Relaxed structures: Fdd2 TiP2S6(100) on P63mc ZnO(11-20)

1 cell of TiP2S6(100) on 4 of ZnO(11-20), with [010] along [1-100]; the film is strained by +1.1% and −1.2% in the plane and −0.2% along its normal. The learned potential PET-MAD placed the film on the substrate, for up to three pairs of terminations. DFT then relaxed up to 6 Å on each side of the interface, with the rest of the substrate held and the rest of the film rigid, and the same atoms of each slab alone.

The interface (112 O, 20 P, 60 S, 10 Ti and 112 Zn atoms), relaxed in r2SCAN+rVV10:
314
Lattice="0 11.1961 0 -10.4037 -5.5981 0 0 0 56" pbc="T T F"
O -9.762 -0.969 6.661
O -4.56 -0.969 6.661
O -7.161 0.98 6.659
O -1.96 0.98 6.659
O -9.762 4.629 6.661
O -4.56 4.629 6.661
O -7.161 6.578 6.659
O -1.96 6.578 6.659
Zn -7.939 -0.703 6.907
Zn -2.737 -0.703 6.907
Zn -5.339 0.711 6.904
Zn -0.137 0.711 6.904
Zn -7.939 4.895 6.907
Zn -2.737 4.895 6.907
Zn -5.339 6.309 6.904
Zn -0.137 6.309 6.904
Zn -7.803 -3.687 8.229
Zn -5.202 -1.906 8.228
Zn -7.803 1.911 8.229
Zn -2.601 1.911 8.229
Zn -5.202 3.692 8.228
Zn 0 3.692 8.228
Zn -2.601 7.509 8.229
Zn 0 9.29 8.228
O -9.773 -3.755 8.28
O -7.171 -1.837 8.279
O -9.773 1.843 8.28
O -4.571 1.843 8.28
O -7.171 3.761 8.279
O -1.97 3.761 8.279
O -4.571 7.442 8.28
O -1.97 9.359 8.279
O -9.786 -0.947 9.877
Zn -7.811 -0.915 9.912
O -4.584 -0.947 9.877
Zn -2.61 -0.915 9.912
O -7.186 0.95 9.877
Zn -5.211 0.916 9.91
O -1.984 0.95 9.877
Zn -0.009 0.916 9.91
O -9.786 4.651 9.877
Zn -7.811 4.683 9.912
O -4.584 4.651 9.877
Zn -2.61 4.683 9.912
O -7.186 6.548 9.877
Zn -5.211 6.514 9.91
O -1.984 6.548 9.877
Zn -0.009 6.514 9.91
O -9.776 -3.732 11.499
Zn -7.801 -3.732 11.499
Zn -10.402 -1.866 11.499
O -7.175 -1.866 11.499
Zn -5.2 -1.866 11.499
O -9.776 1.866 11.499
Zn -7.801 1.866 11.499
O -4.574 1.866 11.499
Zn -2.599 1.866 11.499
Zn -10.402 3.732 11.499
O -7.175 3.732 11.499
Zn -5.2 3.732 11.499
O -1.974 3.732 11.499
O -4.574 7.464 11.499
Zn -2.599 7.464 11.499
O -1.974 9.33 11.499
Zn -10.402 -4.665 13.115
O -9.776 -0.933 13.115
Zn -7.801 -0.933 13.115
O -4.574 -0.933 13.115
Zn -2.599 -0.933 13.115
Zn -10.402 0.933 13.115
O -7.175 0.933 13.115
Zn -5.2 0.933 13.115
O -1.974 0.933 13.115
O -9.776 4.665 13.115
Zn -7.801 4.665 13.115
O -4.574 4.665 13.115
Zn -2.599 4.665 13.115
O -7.175 6.531 13.115
Zn -5.2 6.531 13.115
O -1.974 6.531 13.115
O -9.776 -3.732 14.731
Zn -7.801 -3.732 14.731
Zn -10.402 -1.866 14.731
O -7.175 -1.866 14.731
Zn -5.2 -1.866 14.731
O -9.776 1.866 14.731
Zn -7.801 1.866 14.731
O -4.574 1.866 14.731
Zn -2.599 1.866 14.731
Zn -10.402 3.732 14.731
O -7.175 3.732 14.731
Zn -5.2 3.732 14.731
O -1.974 3.732 14.731
O -4.574 7.464 14.731
Zn -2.599 7.464 14.731
O -1.974 9.33 14.731
Zn -10.402 -4.665 16.348
O -9.776 -0.933 16.348
Zn -7.801 -0.933 16.348
O -4.574 -0.933 16.348
Zn -2.599 -0.933 16.348
Zn -10.402 0.933 16.348
O -7.175 0.933 16.348
Zn -5.2 0.933 16.348
O -1.974 0.933 16.348
O -9.776 4.665 16.348
Zn -7.801 4.665 16.348
O -4.574 4.665 16.348
Zn -2.599 4.665 16.348
O -7.175 6.531 16.348
Zn -5.2 6.531 16.348
O -1.974 6.531 16.348
O -9.776 -3.732 17.963
Zn -7.801 -3.732 17.963
Zn -10.402 -1.866 17.963
O -7.175 -1.866 17.963
Zn -5.2 -1.866 17.963
O -9.776 1.866 17.963
Zn -7.801 1.866 17.963
O -4.574 1.866 17.963
Zn -2.599 1.866 17.963
Zn -10.402 3.732 17.963
O -7.175 3.732 17.963
Zn -5.2 3.732 17.963
O -1.974 3.732 17.963
O -4.574 7.464 17.963
Zn -2.599 7.464 17.963
O -1.974 9.33 17.963
Zn -10.402 -4.665 19.579
O -9.776 -0.933 19.579
Zn -7.801 -0.933 19.579
O -4.574 -0.933 19.579
Zn -2.599 -0.933 19.579
Zn -10.402 0.933 19.579
O -7.175 0.933 19.579
Zn -5.2 0.933 19.579
O -1.974 0.933 19.579
O -9.776 4.665 19.579
Zn -7.801 4.665 19.579
O -4.574 4.665 19.579
Zn -2.599 4.665 19.579
O -7.175 6.531 19.579
Zn -5.2 6.531 19.579
O -1.974 6.531 19.579
O -9.776 -3.732 21.195
Zn -7.801 -3.732 21.195
Zn -10.402 -1.866 21.195
O -7.175 -1.866 21.195
Zn -5.2 -1.866 21.195
O -9.776 1.866 21.195
Zn -7.801 1.866 21.195
O -4.574 1.866 21.195
Zn -2.599 1.866 21.195
Zn -10.402 3.732 21.195
O -7.175 3.732 21.195
Zn -5.2 3.732 21.195
O -1.974 3.732 21.195
O -4.574 7.464 21.195
Zn -2.599 7.464 21.195
O -1.974 9.33 21.195
O -9.777 -0.926 22.801
Zn -7.802 -0.925 22.804
O -4.569 -0.938 22.804
Zn -2.601 -0.933 22.805
O -7.157 0.928 22.784
Zn -5.181 0.932 22.813
O -1.985 0.935 22.834
Zn -0.01 0.939 22.811
O -9.78 4.675 22.797
Zn -7.809 4.679 22.784
O -4.578 4.671 22.816
Zn -2.607 4.655 22.811
O -7.177 6.538 22.809
Zn -5.201 6.534 22.817
O -1.972 6.52 22.795
Zn 0 6.53 22.803
O -9.815 -3.696 24.409
Zn -7.846 -3.684 24.372
Zn -5.216 -1.871 24.419
O -7.185 -1.844 24.416
O -9.775 1.864 24.405
Zn -7.806 1.88 24.357
O -4.548 1.889 24.395
Zn -10.387 3.723 24.414
O -7.161 3.738 24.382
Zn -5.184 3.744 24.444
O -1.995 3.751 24.442
Zn -0.014 3.778 24.422
O -4.566 7.464 24.426
Zn -2.604 7.456 24.382
O -1.961 9.318 24.43
Zn -2.578 1.876 24.465
Zn -2.587 -0.841 25.944
O -7.131 0.918 25.942
Zn -7.782 4.789 25.906
O -9.762 -0.906 26.049
O -4.522 -0.925 25.98
Zn -5.155 0.926 26.026
O -9.768 4.745 25.953
O -1.962 6.462 25.988
O -7.18 6.621 26.01
Zn -10.4 -4.609 26.082
Zn -7.78 -0.922 26.082
Zn -10.395 0.959 26.076
Zn -2.709 4.608 26.087
O -4.687 4.72 26.111
Zn -5.23 6.617 26.098
O -1.988 0.985 26.159
Zn -7.802 -3.384 27.417
Zn -7.854 1.92 27.364
Zn -0.204 3.572 27.412
Zn -2.812 7.352 27.389
O -4.738 2.018 27.533
O -9.643 -3.62 27.571
O -9.732 1.925 27.578
Zn -5.546 3.707 27.58
O -7.47 3.806 27.586
O -1.949 9.145 27.603
Zn -5.124 -1.785 27.703
O -7.016 -1.723 27.659
Zn -2.854 1.995 27.706
O -2.033 3.729 27.651
Zn -9.721 3.815 27.681
O -4.605 7.542 27.688
S -0.395 -0.076 28.946
P -2.081 9.835 29.002
S -3.788 -0.325 29.1
S -5.561 3.324 30.339
S -9.037 2.699 30.384
S -2.146 2.512 30.505
S -1.745 8.535 30.521
Ti -0.001 10.225 31.102
P -7.41 3.641 31.15
P -2.003 0.688 31.527
S -8.096 5.513 31.458
S -3.53 5.479 31.967
Ti -3.779 3.004 32.189
S -0.229 5.686 32.366
S -7.268 0.577 32.451
S -3.754 0.681 32.615
S -0.393 0.601 32.803
P -7.204 2.521 33.063
P -2.003 5.204 33.24
S -8.764 -2.1 33.964
S -5.52 3.149 33.955
S -2.203 3.334 34.002
Ti -8.986 0.329 34.137
S -8.851 2.797 34.201
S -5.45 -2.281 34.286
S -2.17 8.46 34.268
P -1.997 6.574 34.998
P -7.202 -1.8 35.198
S -3.581 -0.056 35.944
S -0.247 6.095 35.929
S -7.375 0.065 35.951
Ti -3.818 8.717 36.065
S -0.261 0.074 36.188
S -7.371 6.127 36.156
S -3.587 6.278 36.201
P -7.197 -3.201 36.903
P -1.992 -0.402 37.125
S -5.462 -2.732 37.837
S -8.785 3.479 37.823
S -2.164 8.923 37.864
Ti -9.017 5.917 37.959
S -8.784 -2.855 38.085
S -2.17 2.861 38.077
S -5.451 3.304 38.096
P -1.998 0.997 38.832
P -7.202 3.798 39.009
S -0.247 0.497 39.74
S -3.581 5.542 39.755
S -7.375 5.663 39.762
Ti -3.818 3.119 39.875
S -7.371 0.529 39.966
S -3.587 0.68 40.011
S -0.261 5.672 39.998
P -7.197 2.397 40.714
P -1.992 5.196 40.936
S -8.785 -2.119 41.634
S -5.462 2.866 41.647
S -2.164 3.325 41.675
Ti -9.017 0.318 41.769
S -5.451 -2.294 41.907
S -8.784 2.743 41.896
S -2.17 8.459 41.888
P -1.998 6.595 42.642
P -7.202 -1.8 42.82
S -7.353 0.078 43.548
S -0.251 6.105 43.557
S -3.621 -0.071 43.704
Ti -3.814 8.677 43.696
S -0.319 0.233 43.85
S -7.39 6.168 43.777
S -3.584 6.25 43.834
P -7.211 -3.173 44.56
P -1.973 -0.43 44.798
S -8.839 3.482 45.363
S -2.055 8.832 45.377
S -5.46 -2.708 45.477
S -5.479 3.427 45.577
Ti -8.998 5.881 45.584
S -8.779 -2.867 45.773
S -2.546 2.582 46.26
P -7.245 3.75 46.571
P -1.986 0.694 46.718
S -6.697 0.601 47.203
Ti -4.668 1.871 47.202
S -7.349 5.619 47.333
S -0.162 0.388 47.49
S -3.474 -0.112 47.817
P -7.249 2.263 48.263
S -5.42 2.925 49.088
S -8.806 2.286 49.362

The strained slab of Fdd2 TiP2S6(100) alone (20 P, 60 S and 10 Ti atoms), relaxed in r2SCAN+rVV10:
90
Lattice="0 11.1961 0 -10.4037 -5.5981 0 0 0 34.56" pbc="T T F"
S -3.626 -0.559 6.814
S -0.243 0.108 7.088
P -2.074 -0.549 7.925
S -8.673 2.694 8.358
S -5.358 3.21 8.702
S -2.172 2.802 8.834
Ti -9.902 4.65 8.975
S -1.494 8.974 8.998
P -7.193 3.512 9.466
P -2.068 0.931 9.604
S -7.768 5.394 9.911
S -3.577 5.524 10.421
S -0.281 0.612 10.589
Ti -3.791 3.086 10.601
S -0.258 5.67 10.725
S -7.274 0.437 10.789
S -3.649 0.679 10.829
P -7.185 2.379 11.365
P -2.012 5.215 11.644
S -8.785 -2.142 12.347
S -5.518 3.004 12.325
S -2.199 3.354 12.424
Ti -9.003 0.287 12.488
S -8.838 2.74 12.464
S -5.455 -2.278 12.638
S -2.165 8.474 12.634
P -1.999 6.596 13.37
P -7.207 -1.803 13.552
S -3.587 -0.059 14.298
S -7.38 0.062 14.305
S -0.252 6.092 14.283
Ti -3.823 8.714 14.418
S -0.267 0.072 14.541
S -7.376 6.125 14.509
S -3.592 6.276 14.554
P -7.202 -3.204 15.257
P -1.997 -0.405 15.479
S -5.467 -2.734 16.19
S -8.79 3.476 16.177
S -2.169 8.921 16.218
Ti -9.022 5.914 16.312
S -8.789 -2.857 16.439
S -2.175 2.859 16.431
S -5.457 3.302 16.45
P -2.004 0.995 17.185
P -7.207 3.795 17.363
S -0.252 0.494 18.093
S -3.587 5.539 18.108
S -7.38 5.66 18.116
Ti -3.823 3.116 18.229
S -7.376 0.527 18.32
S -3.592 0.678 18.365
S -0.267 5.67 18.352
P -7.202 2.394 19.067
P -1.997 5.193 19.29
S -8.79 -2.122 19.987
S -5.467 2.864 20.001
S -2.169 3.323 20.029
Ti -9.022 0.316 20.123
S -8.789 2.741 20.249
S -2.175 8.457 20.241
S -5.457 -2.296 20.26
P -2.004 6.593 20.996
P -7.207 -1.803 21.173
S -7.358 0.076 21.901
S -0.256 6.103 21.91
Ti -3.819 8.674 22.049
S -3.626 -0.073 22.058
S -7.395 6.166 22.131
S -0.325 0.231 22.203
S -3.589 6.248 22.187
P -7.216 -3.175 22.914
P -1.978 -0.432 23.152
S -8.844 3.479 23.716
S -2.06 8.829 23.73
S -5.465 -2.711 23.831
S -5.484 3.425 23.931
Ti -9.003 5.878 23.937
S -8.784 -2.869 24.127
S -2.551 2.58 24.613
P -7.25 3.747 24.925
P -1.991 0.692 25.071
S -6.702 0.598 25.557
Ti -4.673 1.868 25.555
S -7.354 5.617 25.686
S -0.167 0.385 25.844
S -3.48 -0.115 26.17
P -7.254 2.26 26.617
S -5.425 2.923 27.441
S -8.811 2.284 27.715
